Computed properties of SrPbHf2S5O (Imm2)

This crystal was derived from SrPbHf2O6 (Imm2; itself a constructed crystal) by replacing 83.3% of the O by S in an ordered pattern.

The geometry is from PBEsol (420 eV cutoff) under symmetry constraints. Single-point runs followed with the hybrid HSE06. Values from r2SCAN follow a separate relaxation.

Computing times, on virtual CPUs of a shared AMD EPYC server
Method | k-points | One run
PBEsol | 7×7×7 | 98 s on 1 CPU
r2SCAN | 7×7×7 | 90 s on 1 CPU
HSE06 | 4×4×4 | 1.8 min on 2 CPUs
DD-r2SCANH | 4×4×4 | 89 s on 2 CPUs
One run is the wall time to compute the 10-atom cell from scratch, at fixed geometry with those k-points, plus any analysis of its bands, orbitals and charges, which differs between methods. One run of DD-r2SCANH leaves out the run for its permittivity.

A machine-learned potential finds that this structure, once disturbed, distorts and gains at least 27 meV per atom. Spin-orbit coupling is left out of the properties listed below, though the crystal holds Pb. The formation energy's elemental references include the S8 molecule.

Property | PBEsol | HSE06 | r2SCAN
Band gap (eV) | 0.65 | 1.54 | 1.04
Formation energy (eV/atom) | −1.690 | n/a | −1.900
Volume per atom (Å³) | 21.42 | n/a | 22.03
Harmonic-mean electron mass (m_e) | 0.367 | n/a | 0.399
Harmonic-mean hole mass (m_e) | 1.04 | n/a | 1.27

In PBEsol the gap is nearly direct; the valence edge is mainly S p; the conduction edge is mainly Hf d.

At 0 K, PBEsol finds it unstable, with imaginary vibration at the zone centre (down to 56i cm⁻¹).

The crystal is orthorhombic (Imm2). Its primitive cell in extended XYZ format, in Å:
10
Lattice="3.4926 -3.481 4.4044 3.4926 3.481 -4.4044 -3.4926 3.481 4.4044" pbc="T T T"
S 4.066 0 0
S 1.721 5.197 1.747
S 1.721 1.765 -1.747
S 1.721 1.765 1.747
S 1.721 5.197 -1.747
O 3.063 0 4.404
Sr 6.944 0 0
Hf 3.358 0 2.41
Hf -0.135 3.481 1.994
Pb 3.253 3.481 0